Relaxed crystal structures

Be2PtS3 (P42/mmc), relaxed in r2SCAN:
{"group": "P4_2/mmc", "cell": {"a": 3.49, "c": 15.612}, "sites": [["Pt", "2c", 0, 0.5, 0], ["Be", "4i", 0, 0.5, 0.3271], ["S", "4g", 0, 0, 0.0985], ["S", "2f", 0.5, 0.5, 0.25]]}

Be2NiS3 (P42/mmc), relaxed in r2SCAN:
{"group": "P4_2/mmc", "cell": {"a": 3.398, "c": 15.432}, "sites": [["Ni", "2c", 0, 0.5, 0], ["Be", "4i", 0, 0.5, 0.3295], ["S", "4g", 0, 0, 0.0926], ["S", "2f", 0.5, 0.5, 0.25]]}

Ir2SiS3 (P21), relaxed in r2SCAN:
{"group": "P2_1", "cell": {"a": 5.696, "b": 5.692, "c": 5.725, "beta": 92.3}, "sites": [["Ir", "2a", -0.0049, 0, 0.753], ["Ir", "2a", 0.5029, 0.5011, 0.7539], ["Si", "2a", 0.3913, 0.3865, 0.1321], ["S", "2a", 0.6108, 0.6096, 0.3654], ["S", "2a", 0.8796, 0.1141, 0.3597], ["S", "2a", 0.1219, 0.8836, 0.1334]]}

Be2PdS3 (P-4m2), relaxed in r2SCAN:
{"group": "P-4m2", "cell": {"a": 3.467, "c": 15.843}, "sites": [["Pd", "2g", 0, 0.5, 0.0966], ["Be", "2g", 0, 0.5, 0.7294], ["Be", "2g", 0, 0.5, 0.4236], ["S", "1a", 0, 0, 0], ["S", "2e", 0, 0, 0.1967], ["S", "2f", 0.5, 0.5, 0.3472], ["S", "1d", 0, 0, 0.5]]}

Be2PdS3 (P-4m2), relaxed in r2SCAN:
{"group": "P-4m2", "cell": {"a": 3.464, "c": 31.756}, "sites": [["Pd", "2g", 0, 0.5, 0.0489], ["Pd", "2g", 0, 0.5, 0.8539], ["Be", "2g", 0, 0.5, 0.2329], ["Be", "2g", 0, 0.5, 0.6907], ["Be", "2g", 0, 0.5, 0.3856], ["Be", "2g", 0, 0.5, 0.5381], ["S", "1a", 0, 0, 0], ["S", "2e", 0, 0, 0.0978], ["S", "2e", 0, 0, 0.196], ["S", "2f", 0.5, 0.5, 0.2711], ["S", "2e", 0, 0, 0.3474], ["S", "2f", 0.5, 0.5, 0.4237], ["S", "1d", 0, 0, 0.5]]}
